Relaxed structures: Ba2SrCaP2O

The Ca and Sr atoms of Ba2SrCaP2O were arranged in different patterns on the sites that they share. All patterns used one cell of 14 atoms with 4 of these sites, and the atoms and the lattice relaxed.

Ba2SrCaP2O (started in Immm), relaxed in MS-PBEl (VASP):
{"group": "C2/m", "cell": {"a": 6.798, "b": 16.86, "c": 4.739, "beta": 134.18}, "sites": [["Ba", "4g", 0, 0.172, 0], ["Ca", "2c", 0, 0, 0.5], ["O", "2a", 0, 0, 0], ["P", "4g", 0, 0.3716, 0], ["Sr", "2d", 0, 0.5, 0.5]]}

Ba2SrCaP2O (Immm), relaxed in AM05 (SIESTA):
{"group": "Immm", "cell": {"a": 4.652, "b": 4.811, "c": 16.666}, "sites": [["Ba", "4i", 0, 0, 0.1714], ["Ca", "2b", 0, 0.5, 0.5], ["O", "2a", 0, 0, 0], ["P", "4i", 0, 0, 0.3721], ["Sr", "2d", 0, 0.5, 0]]}

Ba2SrCaP2O (Cmcm), relaxed in PBEsol (VASP):
{"group": "Cmcm", "cell": {"a": 16.517, "b": 6.685, "c": 6.658}, "sites": [["Ba", "8g", 0.1721, 0.2608, 0.75], ["Ca", "4b", 0, 0.5, 0], ["O", "4c", 0, 0.2662, 0.75], ["P", "8g", 0.1278, 0.2556, 0.25], ["Sr", "4a", 0, 0, 0]]}

Ba2SrCaP2O (Cmcm), relaxed in r2SCAN (VASP):
{"group": "Cmcm", "cell": {"a": 16.728, "b": 6.757, "c": 6.731}, "sites": [["Ba", "8g", 0.1719, 0.2603, 0.75], ["Ca", "4b", 0, 0.5, 0], ["O", "4c", 0, 0.266, 0.75], ["P", "8g", 0.1276, 0.2552, 0.25], ["Sr", "4a", 0, 0, 0]]}

Ba2SrCaP2O (Cmcm), relaxed in MS-PBEl (VASP):
{"group": "Cmcm", "cell": {"a": 16.836, "b": 6.81, "c": 6.785}, "sites": [["Ba", "8g", 0.1721, 0.262, 0.75], ["Ca", "4b", 0, 0.5, 0], ["O", "4c", 0, 0.2648, 0.75], ["P", "8g", 0.128, 0.2558, 0.25], ["Sr", "4a", 0, 0, 0]]}

Ba2SrCaP2O (Cmcm), relaxed in AM05 (SIESTA):
{"group": "Cmcm", "cell": {"a": 16.645, "b": 6.699, "c": 6.677}, "sites": [["Ba", "8g", 0.1714, 0.2599, 0.75], ["Ca", "4b", 0, 0.5, 0], ["O", "4c", 0, 0.2663, 0.75], ["P", "8g", 0.1274, 0.2552, 0.25], ["Sr", "4a", 0, 0, 0]]}

Ba2SrCaP2O (Cmme), relaxed in PBEsol (VASP):
{"group": "Cmme", "cell": {"a": 6.658, "b": 16.527, "c": 6.678}, "sites": [["Ba", "8m", 0, 0.078, 0.756], ["Ca", "4e", 0.25, 0.25, 0], ["O", "4g", 0, 0.25, 0.766], ["P", "8m", 0, 0.1222, 0.2441], ["Sr", "4f", 0.25, 0.25, 0.5]]}

Ba2SrCaP2O (Cmme), relaxed in r2SCAN (VASP):
{"group": "Cmme", "cell": {"a": 6.732, "b": 16.735, "c": 6.752}, "sites": [["Ba", "8m", 0, 0.0782, 0.7441], ["Ca", "4f", 0.25, 0.25, 0.5], ["O", "4g", 0, 0.25, 0.7343], ["P", "8m", 0, 0.1224, 0.2555], ["Sr", "4e", 0.25, 0.25, 0]]}

Ba2SrCaP2O (Cmme), relaxed in MS-PBEl (VASP):
{"group": "Cmme", "cell": {"a": 6.784, "b": 16.849, "c": 6.804}, "sites": [["Ba", "8m", 0, 0.078, 0.7434], ["Ca", "4f", 0.25, 0.25, 0.5], ["O", "4g", 0, 0.25, 0.7354], ["P", "8m", 0, 0.122, 0.2558], ["Sr", "4e", 0.25, 0.25, 0]]}

Ba2SrCaP2O (Cmme), relaxed in AM05 (SIESTA):
{"group": "Cmme", "cell": {"a": 6.677, "b": 16.651, "c": 6.695}, "sites": [["Ba", "8m", 0, 0.0787, 0.7559], ["Ca", "4e", 0.25, 0.25, 0], ["O", "4g", 0, 0.25, 0.766], ["P", "8m", 0, 0.1226, 0.2443], ["Sr", "4f", 0.25, 0.25, 0.5]]}
